Relaxed structures: TiAl3

In TiAl3, one Al atom in 24 was replaced by Li, Fe or Ni. All runs used one cell of 32 atoms, in which the atoms and the lattice relaxed.

TiAl3 (Pm-3m), relaxed in r2SCAN+rVV10:
{"group": "Pm-3m", "cell": {"a": 3.951}, "sites": [["Al", "3c", 0, 0.5, 0.5], ["Ti", "1a", 0, 0, 0]]}

Li substituting for Al in TiAl3 (Pm-3m), 1 in 24, relaxed in r2SCAN:
{"group": "P4/mmm", "cell": {"a": 7.916, "c": 7.893}, "sites": [["Al", "1b", 0, 0, 0.5], ["Al", "1c", 0.5, 0.5, 0], ["Al", "1d", 0.5, 0.5, 0.5], ["Al", "2e", 0, 0.5, 0.5], ["Al", "2f", 0, 0.5, 0], ["Al", "8s", 0, 0.2472, 0.2456], ["Al", "8t", 0.249, 0.5, 0.251], ["Li", "1a", 0, 0, 0], ["Ti", "4j", 0.2546, 0.2546, 0], ["Ti", "4k", 0.2494, 0.2494, 0.5]]}

Li substituting for Al in TiAl3 (Pm-3m), 1 in 24, relaxed in PBEsol:
{"group": "P4/mmm", "cell": {"a": 7.899, "c": 7.875}, "sites": [["Al", "1b", 0, 0, 0.5], ["Al", "1c", 0.5, 0.5, 0], ["Al", "1d", 0.5, 0.5, 0.5], ["Al", "2e", 0, 0.5, 0.5], ["Al", "2f", 0, 0.5, 0], ["Al", "8s", 0, 0.2469, 0.2452], ["Al", "8t", 0.2489, 0.5, 0.2511], ["Li", "1a", 0, 0, 0], ["Ti", "4j", 0.2551, 0.2551, 0], ["Ti", "4k", 0.2494, 0.2494, 0.5]]}

Li substituting for Al in TiAl3 (Pm-3m), 1 in 24, relaxed in r2SCAN+rVV10:
{"group": "P4/mmm", "cell": {"a": 7.905, "c": 7.881}, "sites": [["Al", "1b", 0, 0, 0.5], ["Al", "1c", 0.5, 0.5, 0], ["Al", "1d", 0.5, 0.5, 0.5], ["Al", "2e", 0, 0.5, 0.5], ["Al", "2f", 0, 0.5, 0], ["Al", "8s", 0, 0.2472, 0.2456], ["Al", "8t", 0.249, 0.5, 0.251], ["Li", "1a", 0, 0, 0], ["Ti", "4j", 0.2545, 0.2545, 0], ["Ti", "4k", 0.2493, 0.2493, 0.5]]}

Li substituting for Al in TiAl3 (Pm-3m), 1 in 24, relaxed in HSE06:
{"group": "P4/mmm", "cell": {"a": 7.915, "c": 7.888}, "sites": [["Al", "1b", 0, 0, 0.5], ["Al", "1c", 0.5, 0.5, 0], ["Al", "1d", 0.5, 0.5, 0.5], ["Al", "2e", 0, 0.5, 0.5], ["Al", "2f", 0, 0.5, 0], ["Al", "8s", 0, 0.2465, 0.2448], ["Al", "8t", 0.2489, 0.5, 0.2509], ["Li", "1a", 0, 0, 0], ["Ti", "4j", 0.2546, 0.2546, 0], ["Ti", "4k", 0.2492, 0.2492, 0.5]]}

Li substituting for Al in TiAl3 (Pm-3m), 1 in 24, relaxed in HISS:
{"group": "P4/mmm", "cell": {"a": 7.887, "c": 7.864}, "sites": [["Al", "1b", 0, 0, 0.5], ["Al", "1c", 0.5, 0.5, 0], ["Al", "1d", 0.5, 0.5, 0.5], ["Al", "2e", 0, 0.5, 0.5], ["Al", "2f", 0, 0.5, 0], ["Al", "8s", 0, 0.2466, 0.2448], ["Al", "8t", 0.2489, 0.5, 0.2509], ["Li", "1a", 0, 0, 0], ["Ti", "4j", 0.2547, 0.2547, 0], ["Ti", "4k", 0.2493, 0.2493, 0.5]]}

Fe substituting for Al in TiAl3 (Pm-3m), 1 in 24, spin-polarized, relaxed in r2SCAN:
{"group": "P4/mmm", "cell": {"a": 7.882, "c": 7.894}, "sites": [["Al", "1b", 0, 0, 0.5], ["Al", "1c", 0.5, 0.5, 0], ["Al", "1d", 0.5, 0.5, 0.5], ["Al", "2e", 0, 0.5, 0.5], ["Al", "2f", 0, 0.5, 0], ["Al", "8s", 0, 0.2422, 0.2423], ["Al", "8t", 0.2478, 0.5, 0.2506], ["Fe", "1a", 0, 0, 0], ["Ti", "4j", 0.2533, 0.2533, 0], ["Ti", "4k", 0.249, 0.249, 0.5]]}

Fe substituting for Al in TiAl3 (Pm-3m), 1 in 24, spin-polarized, relaxed in PBEsol:
{"group": "P4/mmm", "cell": {"a": 7.873, "c": 7.826}, "sites": [["Al", "1b", 0, 0, 0.5], ["Al", "1c", 0.5, 0.5, 0], ["Al", "1d", 0.5, 0.5, 0.5], ["Al", "2e", 0, 0.5, 0.5], ["Al", "2f", 0, 0.5, 0], ["Al", "8s", 0, 0.2394, 0.2374], ["Al", "8t", 0.2472, 0.5, 0.2504], ["Fe", "1a", 0, 0, 0], ["Ti", "4j", 0.2549, 0.2549, 0], ["Ti", "4k", 0.2484, 0.2484, 0.5]]}

Fe substituting for Al in TiAl3 (Pm-3m), 1 in 24, spin-polarized, relaxed in r2SCAN+rVV10:
{"group": "P4/mmm", "cell": {"a": 7.871, "c": 7.882}, "sites": [["Al", "1b", 0, 0, 0.5], ["Al", "1c", 0.5, 0.5, 0], ["Al", "1d", 0.5, 0.5, 0.5], ["Al", "2e", 0, 0.5, 0.5], ["Al", "2f", 0, 0.5, 0], ["Al", "8s", 0, 0.2423, 0.2423], ["Al", "8t", 0.2478, 0.5, 0.2506], ["Fe", "1a", 0, 0, 0], ["Ti", "4j", 0.2533, 0.2533, 0], ["Ti", "4k", 0.249, 0.249, 0.5]]}

Fe substituting for Al in TiAl3 (Pm-3m), 1 in 24, spin-polarized, relaxed in HSE06:
{"group": "P4/mmm", "cell": {"a": 7.889, "c": 7.906}, "sites": [["Al", "1b", 0, 0, 0.5], ["Al", "1c", 0.5, 0.5, 0], ["Al", "1d", 0.5, 0.5, 0.5], ["Al", "2e", 0, 0.5, 0.5], ["Al", "2f", 0, 0.5, 0], ["Al", "8s", 0, 0.2439, 0.2437], ["Al", "8t", 0.2481, 0.5, 0.2506], ["Fe", "1a", 0, 0, 0], ["Ti", "4j", 0.253, 0.253, 0], ["Ti", "4k", 0.2493, 0.2493, 0.5]]}

Fe substituting for Al in TiAl3 (Pm-3m), 1 in 24, spin-polarized, relaxed in HISS (doubtful):
{"group": "P4/mmm", "cell": {"a": 7.868, "c": 7.879}, "sites": [["Al", "1b", 0, 0, 0.5], ["Al", "1c", 0.5, 0.5, 0], ["Al", "1d", 0.5, 0.5, 0.5], ["Al", "2e", 0, 0.5, 0.5], ["Al", "2f", 0, 0.5, 0], ["Al", "8s", 0, 0.2448, 0.2442], ["Al", "8t", 0.2483, 0.5, 0.2507], ["Fe", "1a", 0, 0, 0], ["Ti", "4j", 0.2532, 0.2532, 0], ["Ti", "4k", 0.2492, 0.2492, 0.5]]}

Ni substituting for Al in TiAl3 (Pm-3m), 1 in 24, relaxed in r2SCAN:
{"group": "P4/mmm", "cell": {"a": 7.899, "c": 7.826}, "sites": [["Al", "1b", 0, 0, 0.5], ["Al", "1c", 0.5, 0.5, 0], ["Al", "1d", 0.5, 0.5, 0.5], ["Al", "2e", 0, 0.5, 0.5], ["Al", "2f", 0, 0.5, 0], ["Al", "8s", 0, 0.241, 0.2385], ["Al", "8t", 0.2481, 0.5, 0.2511], ["Ni", "1a", 0, 0, 0], ["Ti", "4j", 0.2559, 0.2559, 0], ["Ti", "4k", 0.2471, 0.2471, 0.5]]}

Ni substituting for Al in TiAl3 (Pm-3m), 1 in 24, relaxed in PBEsol:
{"group": "P4/mmm", "cell": {"a": 7.885, "c": 7.802}, "sites": [["Al", "1b", 0, 0, 0.5], ["Al", "1c", 0.5, 0.5, 0], ["Al", "1d", 0.5, 0.5, 0.5], ["Al", "2e", 0, 0.5, 0.5], ["Al", "2f", 0, 0.5, 0], ["Al", "8s", 0, 0.2409, 0.2378], ["Al", "8t", 0.2481, 0.5, 0.2514], ["Ni", "1a", 0, 0, 0], ["Ti", "4j", 0.2564, 0.2564, 0], ["Ti", "4k", 0.2469, 0.2469, 0.5]]}

Ni substituting for Al in TiAl3 (Pm-3m), 1 in 24, relaxed in r2SCAN+rVV10:
{"group": "P4/mmm", "cell": {"a": 7.888, "c": 7.813}, "sites": [["Al", "1b", 0, 0, 0.5], ["Al", "1c", 0.5, 0.5, 0], ["Al", "1d", 0.5, 0.5, 0.5], ["Al", "2e", 0, 0.5, 0.5], ["Al", "2f", 0, 0.5, 0], ["Al", "8s", 0, 0.241, 0.2385], ["Al", "8t", 0.2481, 0.5, 0.2511], ["Ni", "1a", 0, 0, 0], ["Ti", "4j", 0.2559, 0.2559, 0], ["Ti", "4k", 0.2471, 0.2471, 0.5]]}

Ni substituting for Al in TiAl3 (Pm-3m), 1 in 24, relaxed in HSE06:
{"group": "P4/mmm", "cell": {"a": 7.899, "c": 7.824}, "sites": [["Al", "1b", 0, 0, 0.5], ["Al", "1c", 0.5, 0.5, 0], ["Al", "1d", 0.5, 0.5, 0.5], ["Al", "2e", 0, 0.5, 0.5], ["Al", "2f", 0, 0.5, 0], ["Al", "8s", 0, 0.2404, 0.2374], ["Al", "8t", 0.2482, 0.5, 0.2511], ["Ni", "1a", 0, 0, 0], ["Ti", "4j", 0.2568, 0.2568, 0], ["Ti", "4k", 0.247, 0.247, 0.5]]}

Ni substituting for Al in TiAl3 (Pm-3m), 1 in 24, relaxed in HISS:
{"group": "P4/mmm", "cell": {"a": 7.872, "c": 7.795}, "sites": [["Al", "1b", 0, 0, 0.5], ["Al", "1c", 0.5, 0.5, 0], ["Al", "1d", 0.5, 0.5, 0.5], ["Al", "2e", 0, 0.5, 0.5], ["Al", "2f", 0, 0.5, 0], ["Al", "8s", 0, 0.2403, 0.2372], ["Al", "8t", 0.2483, 0.5, 0.251], ["Ni", "1a", 0, 0, 0], ["Ti", "4j", 0.2568, 0.2568, 0], ["Ti", "4k", 0.2471, 0.2471, 0.5]]}
